Relaxed structures: Pa-3 PtP2(100) on Pnma LaYO3(100)

3 cells of PtP2(100) on 2 of LaYO3(100), with [010] along [001]; the film is strained by +2.7% and −1.0% in the plane and −0.1% along its normal. The learned potential PET-MAD placed the film on the substrate, for up to three pairs of terminations. DFT then relaxed up to 6 Å on each side of the interface, with the rest of the substrate held and the rest of the film rigid, and the same atoms of each slab alone.

The strained slab of Pa-3 PtP2(100) alone (96 P and 48 Pt atoms), relaxed in r2SCAN+rVV10:
144
Lattice="5.8676 0 0 0 16.9742 0 0 0 34.56" pbc="T T F"
P 4.329 1.636 6.755
P 2.844 4.465 6.755
P 4.329 7.294 6.755
P 2.844 10.123 6.755
P 4.329 12.952 6.755
P 2.844 15.781 6.755
Pt 2.167 2.358 7.448
Pt 5.007 5.187 7.447
Pt 2.167 8.016 7.448
Pt 5.007 10.845 7.447
Pt 2.167 13.674 7.448
Pt 5.007 16.503 7.447
P 1.466 0.129 7.851
P 5.707 2.957 7.851
P 1.466 5.787 7.851
P 5.707 8.616 7.851
P 1.466 11.445 7.851
P 5.707 14.274 7.851
P 4.395 0.244 9.535
P 2.778 3.074 9.536
P 4.395 5.902 9.535
P 2.778 8.732 9.536
P 4.395 11.56 9.535
P 2.778 14.39 9.536
Pt 5.065 2.449 10.146
Pt 2.108 5.279 10.146
Pt 5.065 8.107 10.146
Pt 2.108 10.937 10.146
Pt 5.065 13.766 10.146
Pt 2.108 16.595 10.146
P 1.457 1.835 10.765
P 5.717 4.663 10.765
P 1.457 7.493 10.765
P 5.717 10.321 10.765
P 1.457 13.151 10.765
P 5.717 15.979 10.765
P 4.4 1.849 12.378
P 2.775 4.678 12.375
P 4.4 7.507 12.378
P 2.775 10.336 12.375
P 4.4 13.165 12.378
P 2.775 15.995 12.375
Pt 2.12 2.46 13.002
Pt 5.055 5.29 13.001
Pt 2.12 8.118 13.002
Pt 5.055 10.948 13.001
Pt 2.12 13.776 13.002
Pt 5.055 16.606 13.001
P 1.468 0.242 13.626
P 5.706 3.072 13.627
P 1.468 5.9 13.626
P 5.706 8.73 13.627
P 1.468 11.558 13.626
P 5.706 14.388 13.627
P 4.4 0.243 15.226
P 2.772 3.068 15.23
P 4.4 5.901 15.226
P 2.772 8.726 15.23
P 4.4 11.559 15.226
P 2.772 14.384 15.23
Pt 5.053 2.459 15.855
Pt 2.12 5.287 15.854
Pt 5.053 8.117 15.855
Pt 2.12 10.945 15.854
Pt 5.053 13.775 15.855
Pt 2.12 16.604 15.854
P 1.465 1.847 16.482
P 5.706 4.679 16.479
P 1.465 7.505 16.482
P 5.706 10.337 16.479
P 1.465 13.163 16.482
P 5.706 15.995 16.479
P 4.4 1.849 18.083
P 2.775 4.678 18.08
P 4.4 7.507 18.083
P 2.775 10.336 18.08
P 4.4 13.165 18.083
P 2.775 15.995 18.08
Pt 2.12 2.46 18.708
Pt 5.055 5.29 18.706
Pt 2.12 8.118 18.708
Pt 5.055 10.948 18.706
Pt 2.12 13.776 18.708
Pt 5.055 16.606 18.706
P 1.468 0.242 19.331
P 5.706 3.072 19.332
P 1.468 5.9 19.331
P 5.706 8.73 19.332
P 1.468 11.558 19.331
P 5.706 14.388 19.332
P 4.4 0.243 20.932
P 2.772 3.068 20.935
P 4.4 5.901 20.932
P 2.772 8.726 20.935
P 4.4 11.559 20.932
P 2.772 14.384 20.935
Pt 5.053 2.459 21.56
Pt 2.12 5.287 21.559
Pt 5.053 8.117 21.56
Pt 2.12 10.945 21.559
Pt 5.053 13.775 21.56
Pt 2.12 16.604 21.559
P 1.465 1.847 22.187
P 5.706 4.679 22.184
P 1.465 7.505 22.187
P 5.706 10.337 22.184
P 1.465 13.163 22.187
P 5.706 15.995 22.184
P 4.386 1.841 23.789
P 2.786 4.668 23.786
P 4.386 7.499 23.789
P 2.786 10.326 23.786
P 4.386 13.157 23.789
P 2.786 15.984 23.786
Pt 2.123 2.466 24.391
Pt 5.047 5.296 24.39
Pt 2.123 8.124 24.391
Pt 5.047 10.954 24.39
Pt 2.123 13.782 24.391
Pt 5.047 16.612 24.39
P 1.457 0.256 24.988
P 5.714 3.088 24.993
P 1.457 5.915 24.988
P 5.714 8.746 24.993
P 1.457 11.573 24.988
P 5.714 14.404 24.993
P 4.39 0.241 26.73
P 2.785 3.069 26.734
P 4.39 5.899 26.73
P 2.785 8.727 26.734
P 4.39 11.557 26.73
P 2.785 14.385 26.734
Pt 5.106 2.462 27.139
Pt 2.067 5.294 27.133
Pt 5.106 8.12 27.139
Pt 2.067 10.952 27.133
Pt 5.106 13.778 27.139
Pt 2.067 16.61 27.133
P 1.381 1.757 27.797
P 5.793 4.586 27.793
P 1.381 7.415 27.797
P 5.793 10.244 27.793
P 1.381 13.073 27.797
P 5.793 15.902 27.793
